Relaxed structures from a DFT study of the reaction Cl* + H* → HCl(g) (recombinative desorption) at the two atoms of one dimer (Ge-Cl and Ge-H) on otherwise H-covered Ge(001)-2×1

They can include metastable forms and reference structures, such as a clean host or a free molecule. Learned potentials proposed many of the starting structures, and made any amorphous part.

A slab (ClGe112H47), relaxed in r2SCAN+rVV10 with the first 64 atoms held:
160
Lattice="16.001 0 0 0 16.001 0 0 0 25" pbc="T T F"
H 2 0.829 6
H 6 0.829 6
H 10.001 0.829 6
H 14.001 0.829 6
H 2 3.171 6
H 6 3.171 6
H 10.001 3.171 6
H 14.001 3.171 6
H 2 4.829 6
H 6 4.829 6
H 10.001 4.829 6
H 14.001 4.829 6
H 2 7.171 6
H 6 7.171 6
H 10.001 7.171 6
H 14.001 7.171 6
H 2 8.83 6
H 6 8.83 6
H 10.001 8.83 6
H 14.001 8.83 6
H 2 11.172 6
H 6 11.172 6
H 10.001 11.172 6
H 14.001 11.172 6
H 2 12.83 6
H 6 12.83 6
H 10.001 12.83 6
H 14.001 12.83 6
H 2 15.172 6
H 6 15.172 6
H 10.001 15.172 6
H 14.001 15.172 6
Ge 2 2 7
Ge 6 2 7
Ge 10.001 2 7
Ge 14.001 2 7
Ge 2 6 7
Ge 6 6 7
Ge 10.001 6 7
Ge 14.001 6 7
Ge 2 10.001 7
Ge 6 10.001 7
Ge 10.001 10.001 7
Ge 14.001 10.001 7
Ge 2 14.001 7
Ge 6 14.001 7
Ge 10.001 14.001 7
Ge 14.001 14.001 7
Ge 0 2 8.414
Ge 4 2 8.414
Ge 8.001 2 8.414
Ge 12.001 2 8.414
Ge 0 6 8.414
Ge 4 6 8.414
Ge 8.001 6 8.414
Ge 12.001 6 8.414
Ge 0 10.001 8.414
Ge 4 10.001 8.414
Ge 8.001 10.001 8.414
Ge 12.001 10.001 8.414
Ge 0 14.001 8.414
Ge 4 14.001 8.414
Ge 8.001 14.001 8.414
Ge 12.001 14.001 8.414
Ge 4.032 0 9.823
Ge 7.969 0 9.823
Ge 12.032 0 9.823
Ge 15.97 0 9.823
Ge 4.029 3.999 9.821
Ge 7.969 4.001 9.823
Ge 12.033 4 9.822
Ge 15.97 4 9.822
Ge 4.03 8 9.822
Ge 7.969 8.001 9.823
Ge 12.034 8 9.823
Ge 15.97 8.001 9.823
Ge 4.029 12.001 9.821
Ge 7.969 12.001 9.823
Ge 12.033 12 9.822
Ge 15.97 12.001 9.822
Ge 2 0 11.149
Ge 10.001 0 11.15
Ge 1.999 4 11.15
Ge 10.001 4 11.149
Ge 10.001 8 11.149
Ge 1.999 12 11.15
Ge 10.001 12.001 11.149
Ge 2 8 11.151
Ge 6.001 0 11.321
Ge 14.001 0 11.321
Ge 5.997 3.997 11.317
Ge 14.002 3.999 11.32
Ge 6 8.001 11.32
Ge 14.002 8.001 11.322
Ge 5.997 12.004 11.317
Ge 14.002 12.001 11.32
Ge 2 2 12.513
Ge 10.001 2 12.514
Ge 2 6 12.513
Ge 10.004 6.001 12.514
Ge 2.001 10.001 12.514
Ge 10.004 10 12.514
Ge 2 14.001 12.513
Ge 10 14 12.514
Ge 5.999 2 12.784
Ge 14.001 2 12.783
Ge 5.989 5.997 12.776
Ge 14.005 5.998 12.783
Ge 5.99 10.004 12.776
Ge 14.005 10.003 12.783
Ge 6 14.001 12.784
Ge 14.001 14 12.783
Ge 0.119 2 14.073
Ge 3.881 2 14.073
Ge 8.119 2.001 14.073
Ge 11.883 2 14.073
Ge 0.12 6.001 14.074
Ge 3.879 6 14.076
Ge 8.106 5.973 14.062
Ge 11.889 5.995 14.075
Ge 0.12 10.001 14.074
Ge 3.88 10 14.076
Ge 8.106 10.029 14.062
Ge 11.89 10.006 14.075
Ge 0.118 14.001 14.073
Ge 3.881 14 14.073
Ge 8.119 14.001 14.074
Ge 11.883 14.001 14.073
Ge 0.752 0 15.333
Ge 3.248 0 15.334
Ge 8.752 0 15.334
Ge 11.248 0 15.334
Ge 0.753 4 15.334
Ge 3.248 3.999 15.336
Ge 8.755 3.994 15.344
Ge 11.249 3.998 15.339
Ge 0.756 8 15.334
Ge 3.252 8 15.339
Ge 8.771 8.001 15.269
Ge 11.274 8.001 15.334
Ge 0.753 12.001 15.334
Ge 3.249 12.001 15.336
Ge 8.754 12.007 15.344
Ge 11.249 12.003 15.339
H 0.216 0 16.775
H 3.783 0.001 16.776
H 8.217 0 16.776
H 11.783 0.001 16.776
H 0.215 3.999 16.775
H 3.784 4 16.777
H 8.211 4.001 16.781
H 11.786 4 16.78
H 0.216 8 16.775
H 3.787 8.001 16.78
H 11.755 8.001 16.793
H 0.216 12.001 16.776
H 3.785 12.003 16.777
H 8.21 11.999 16.781
H 11.785 12.003 16.78
Cl 7.994 8 17.32

A slab (Ge112H46), relaxed in r2SCAN+rVV10 with the first 64 atoms held:
158
Lattice="16.001 0 0 0 16.001 0 0 0 25" pbc="T T F"
H 2 0.829 6
H 6 0.829 6
H 10.001 0.829 6
H 14.001 0.829 6
H 2 3.171 6
H 6 3.171 6
H 10.001 3.171 6
H 14.001 3.171 6
H 2 4.829 6
H 6 4.829 6
H 10.001 4.829 6
H 14.001 4.829 6
H 2 7.171 6
H 6 7.171 6
H 10.001 7.171 6
H 14.001 7.171 6
H 2 8.83 6
H 6 8.83 6
H 10.001 8.83 6
H 14.001 8.83 6
H 2 11.172 6
H 6 11.172 6
H 10.001 11.172 6
H 14.001 11.172 6
H 2 12.83 6
H 6 12.83 6
H 10.001 12.83 6
H 14.001 12.83 6
H 2 15.172 6
H 6 15.172 6
H 10.001 15.172 6
H 14.001 15.172 6
Ge 2 2 7
Ge 6 2 7
Ge 10.001 2 7
Ge 14.001 2 7
Ge 2 6 7
Ge 6 6 7
Ge 10.001 6 7
Ge 14.001 6 7
Ge 2 10.001 7
Ge 6 10.001 7
Ge 10.001 10.001 7
Ge 14.001 10.001 7
Ge 2 14.001 7
Ge 6 14.001 7
Ge 10.001 14.001 7
Ge 14.001 14.001 7
Ge 0 2 8.414
Ge 4 2 8.414
Ge 8.001 2 8.414
Ge 12.001 2 8.414
Ge 0 6 8.414
Ge 4 6 8.414
Ge 8.001 6 8.414
Ge 12.001 6 8.414
Ge 0 10.001 8.414
Ge 4 10.001 8.414
Ge 8.001 10.001 8.414
Ge 12.001 10.001 8.414
Ge 0 14.001 8.414
Ge 4 14.001 8.414
Ge 8.001 14.001 8.414
Ge 12.001 14.001 8.414
Ge 4.033 0 9.823
Ge 7.971 0 9.823
Ge 12.036 0 9.822
Ge 15.972 0 9.82
Ge 4.027 4 9.821
Ge 7.967 4 9.821
Ge 12.031 4.002 9.825
Ge 15.964 4.002 9.824
Ge 4.03 8 9.821
Ge 7.975 8.001 9.821
Ge 12.043 8 9.823
Ge 15.968 8.001 9.822
Ge 4.027 12.001 9.821
Ge 7.967 12.001 9.821
Ge 12.031 11.998 9.826
Ge 15.964 12 9.824
Ge 2.002 0 11.149
Ge 10.004 0 11.146
Ge 1.997 4 11.148
Ge 1.999 8.001 11.148
Ge 10.008 8 11.146
Ge 1.997 12.001 11.148
Ge 9.994 3.997 11.151
Ge 9.994 12.003 11.152
Ge 6.003 0 11.321
Ge 14.006 0 11.317
Ge 5.998 3.993 11.315
Ge 13.998 4.008 11.33
Ge 6.004 8 11.312
Ge 14.009 8 11.33
Ge 5.997 12.008 11.315
Ge 13.998 11.993 11.329
Ge 2.001 2 12.511
Ge 10.007 1.997 12.512
Ge 1.999 6 12.51
Ge 10.043 6.007 12.52
Ge 1.999 10.001 12.51
Ge 10.044 9.993 12.521
Ge 2.001 14.001 12.511
Ge 10.008 14.004 12.512
Ge 6.003 1.999 12.786
Ge 14.004 1.999 12.778
Ge 5.988 6 12.769
Ge 13.987 6.005 12.801
Ge 5.988 10.001 12.769
Ge 13.988 9.996 12.801
Ge 6.003 14.002 12.786
Ge 14.004 14.002 12.778
Ge 0.12 2.001 14.071
Ge 3.883 1.999 14.071
Ge 8.125 1.997 14.07
Ge 11.891 2.005 14.07
Ge 0.117 6.003 14.069
Ge 3.88 5.999 14.071
Ge 8.098 5.961 14.076
Ge 11.888 6.095 14.132
Ge 11.889 9.906 14.133
Ge 0.118 9.999 14.069
Ge 3.88 10.002 14.072
Ge 8.097 10.041 14.076
Ge 0.12 14 14.071
Ge 3.883 14.001 14.071
Ge 8.125 14.004 14.07
Ge 11.892 13.996 14.069
Ge 9.098 8.001 14.957
Ge 0.753 0 15.331
Ge 3.248 0 15.333
Ge 8.764 0 15.335
Ge 11.26 0 15.33
Ge 0.753 4.003 15.331
Ge 3.248 3.998 15.333
Ge 8.801 3.982 15.335
Ge 11.294 4.026 15.316
Ge 0.756 8.001 15.332
Ge 3.251 8.001 15.331
Ge 0.753 11.998 15.331
Ge 3.248 12.003 15.333
Ge 8.801 12.019 15.336
Ge 11.295 11.975 15.317
Ge 11.476 8.001 15.734
H 0.22 -0.001 16.774
H 3.785 0.001 16.774
H 8.226 0 16.776
H 11.791 0 16.773
H 0.221 4 16.774
H 3.786 4.002 16.774
H 8.237 4.006 16.766
H 11.79 3.986 16.773
H 0.226 8 16.775
H 3.792 8.001 16.772
H 0.221 12 16.774
H 3.786 12 16.774
H 8.237 11.994 16.766
H 11.791 12.016 16.773

A slab (Ge112H46), relaxed in r2SCAN+rVV10 with the first 64 atoms held:
158
Lattice="16.001 0 0 0 16.001 0 0 0 25" pbc="T T F"
H 2 0.829 6
H 6 0.829 6
H 10.001 0.829 6
H 14.001 0.829 6
H 2 3.171 6
H 6 3.171 6
H 10.001 3.171 6
H 14.001 3.171 6
H 2 4.829 6
H 6 4.829 6
H 10.001 4.829 6
H 14.001 4.829 6
H 2 7.171 6
H 6 7.171 6
H 10.001 7.171 6
H 14.001 7.171 6
H 2 8.83 6
H 6 8.83 6
H 10.001 8.83 6
H 14.001 8.83 6
H 2 11.172 6
H 6 11.172 6
H 10.001 11.172 6
H 14.001 11.172 6
H 2 12.83 6
H 6 12.83 6
H 10.001 12.83 6
H 14.001 12.83 6
H 2 15.172 6
H 6 15.172 6
H 10.001 15.172 6
H 14.001 15.172 6
Ge 2 2 7
Ge 6 2 7
Ge 10.001 2 7
Ge 14.001 2 7
Ge 2 6 7
Ge 6 6 7
Ge 10.001 6 7
Ge 14.001 6 7
Ge 2 10.001 7
Ge 6 10.001 7
Ge 10.001 10.001 7
Ge 14.001 10.001 7
Ge 2 14.001 7
Ge 6 14.001 7
Ge 10.001 14.001 7
Ge 14.001 14.001 7
Ge 0 2 8.414
Ge 4 2 8.414
Ge 8.001 2 8.414
Ge 12.001 2 8.414
Ge 0 6 8.414
Ge 4 6 8.414
Ge 8.001 6 8.414
Ge 12.001 6 8.414
Ge 0 10.001 8.414
Ge 4 10.001 8.414
Ge 8.001 10.001 8.414
Ge 12.001 10.001 8.414
Ge 0 14.001 8.414
Ge 4 14.001 8.414
Ge 8.001 14.001 8.414
Ge 12.001 14.001 8.414
Ge 4.029 0 9.82
Ge 7.965 0 9.822
Ge 12.03 0 9.823
Ge 15.968 0 9.823
Ge 4.037 4.001 9.824
Ge 7.97 4.003 9.826
Ge 12.035 4 9.821
Ge 15.974 4 9.821
Ge 4.033 8 9.822
Ge 7.958 8.001 9.823
Ge 12.027 8 9.821
Ge 15.972 8.001 9.821
Ge 4.037 11.999 9.824
Ge 7.97 11.999 9.826
Ge 12.035 12.001 9.821
Ge 15.974 12.001 9.821
Ge 1.999 0 11.149
Ge 9.997 0 11.146
Ge 2.003 4 11.148
Ge 2.001 8.001 11.148
Ge 9.993 8.001 11.146
Ge 2.003 12.001 11.148
Ge 10.007 3.997 11.152
Ge 10.007 12.004 11.151
Ge 5.995 0 11.317
Ge 13.998 0 11.321
Ge 6.003 4.008 11.329
Ge 14.004 3.993 11.316
Ge 5.993 8.001 11.33
Ge 13.997 8.001 11.312
Ge 6.003 11.993 11.33
Ge 14.004 12.008 11.316
Ge 1.999 2 12.511
Ge 9.994 1.997 12.512
Ge 2.001 6 12.51
Ge 9.957 6.008 12.521
Ge 2.001 10.001 12.51
Ge 9.958 9.994 12.52
Ge 1.999 14.001 12.511
Ge 9.994 14.004 12.512
Ge 5.997 1.999 12.778
Ge 13.999 1.999 12.786
Ge 6.013 6.005 12.801
Ge 14.013 6 12.769
Ge 6.014 9.995 12.801
Ge 14.013 10.001 12.769
Ge 5.997 14.002 12.778
Ge 13.999 14.001 12.786
Ge 0.117 1.999 14.071
Ge 3.881 2.001 14.071
Ge 8.11 2.005 14.069
Ge 11.876 1.996 14.07
Ge 0.12 5.999 14.072
Ge 3.882 6.002 14.069
Ge 11.904 5.96 14.076
Ge 8.112 6.095 14.132
Ge 8.113 9.906 14.132
Ge 0.121 10.002 14.072
Ge 3.883 9.998 14.069
Ge 11.903 10.04 14.075
Ge 0.117 14.001 14.072
Ge 3.881 14 14.071
Ge 8.11 13.996 14.07
Ge 11.876 14.004 14.07
Ge 10.902 8 14.957
Ge 0.752 0 15.333
Ge 3.247 0 15.331
Ge 8.741 0 15.33
Ge 11.237 0 15.335
Ge 0.752 3.998 15.333
Ge 3.247 4.003 15.331
Ge 8.706 4.026 15.316
Ge 11.2 3.982 15.336
Ge 0.749 8 15.332
Ge 3.244 8 15.332
Ge 0.752 12.003 15.333
Ge 3.247 11.998 15.331
Ge 8.707 11.975 15.316
Ge 11.2 12.019 15.336
Ge 8.524 8.001 15.734
H 0.215 -0.001 16.774
H 3.781 0.001 16.774
H 8.21 -0.001 16.773
H 11.775 0 16.776
H 0.214 4 16.774
H 3.779 4.001 16.774
H 8.21 3.985 16.773
H 11.764 4.007 16.766
H 0.208 8 16.772
H 3.774 8.001 16.776
H 0.214 11.999 16.774
H 3.78 12.001 16.774
H 8.21 12.014 16.773
H 11.764 11.995 16.766
